Relaxed point defects in Ba6La3Ta3Cu6O25 (Cmmm)

Each is one defect in a periodic cell, named by the atoms that it adds and removes. Nearby atoms may have rearranged, and its site needn't be the most stable one. Unless it was free, the lattice is the bulk crystal's, which may come from another functional.

One O vacancy (Ba12Cu12La6O49Ta6), relaxed in r2SCAN+U:
85
Lattice="8.4502 -2.8178 0 8.4502 -14.0892 0 16.9005 0 -12.0231" pbc="T T T"
Ta 28.171 -11.272 -12.017
Ta 25.351 -8.454 -11.959
O 21.126 -7.045 -11.96
Ta 22.531 -5.635 -12.017
O 23.947 -9.86 -11.931
O 26.755 -9.859 -11.942
O 23.946 -7.049 -11.942
O 26.754 -7.047 -11.931
O 25.351 -14.089 -10.165
O 22.499 -11.338 -10.078
O 19.714 -8.523 -10.072
O 22.538 -5.566 -10.072
O 19.752 -2.751 -10.078
O 25.351 -8.454 -9.916
Ba 22.541 -14.091 -9.691
Ba 28.161 -14.088 -9.691
Ba 25.36 -11.306 -9.678
Ba 22.509 -8.449 -9.679
Ba 19.742 -5.64 -9.679
Ba 16.891 -2.784 -9.678
Cu 16.9 -5.636 -7.909
Cu 19.722 -14.06 -7.819
Cu 22.529 -11.301 -7.819
Cu 19.756 -8.494 -7.76
Cu 14.045 -2.777 -7.76
Cu 25.351 -14.089 -7.711
O 18.436 -7.161 -7.668
O 15.43 -7.121 -7.704
O 18.371 -4.151 -7.704
O 15.365 -4.111 -7.668
O 23.93 -15.491 -7.565
O 18.289 -12.672 -7.572
O 21.126 -12.68 -7.567
O 23.963 -12.688 -7.572
O 18.321 -9.87 -7.565
O 21.137 -9.85 -7.561
O 21.126 -7.045 -7.56
O 12.663 -1.421 -7.561
La 22.529 -14.088 -6.011
La 19.722 -11.273 -6.011
La 16.906 -8.327 -6.011
La 14.209 -5.633 -6.011
O 16.9 -5.636 -6.011
La 16.895 -2.944 -6.011
La 11.142 -2.82 -6.011
O 21.114 -15.511 -4.462
O 15.48 -12.673 -4.458
O 18.289 -12.672 -4.451
O 12.675 -9.862 -4.456
O 15.512 -9.87 -4.451
O 18.321 -9.87 -4.458
O 12.687 -7.032 -4.462
O 12.675 -4.227 -4.463
O 9.986 -4.343 -4.355
O 6.915 -1.293 -4.355
Cu 16.9 -11.271 -4.312
O 15.43 -7.121 -4.319
Cu 11.305 -5.676 -4.263
Cu 14.045 -2.777 -4.263
O 9.921 -1.333 -4.319
Cu 19.722 -14.06 -4.204
Cu 14.079 -8.483 -4.204
Cu 8.45 -2.818 -4.114
Ba 16.891 -14.055 -2.345
Ba 14.091 -11.273 -2.332
Ba 11.26 -8.452 -2.332
Ba 8.46 -5.67 -2.345
Ba 5.609 -2.813 -2.343
Ba 11.292 -2.822 -2.343
O 8.45 -2.818 -2.107
O 14.087 -14.02 -1.951
O 11.263 -5.705 -1.951
O 11.302 -11.205 -1.944
O 8.45 -8.454 -1.858
O 14.049 -8.52 -1.944
O 15.496 -15.502 -0.08
O 9.854 -12.682 -0.092
O 7.047 -4.225 -0.092
Ta 8.45 -2.818 -0.064
O 1.405 -1.405 -0.08
O 4.225 -1.409 -0.063
Ta 14.08 -14.089 -0.006
O 12.675 -12.68 0
O 4.225 -4.227 0
Ta 2.82 -2.818 -0.006
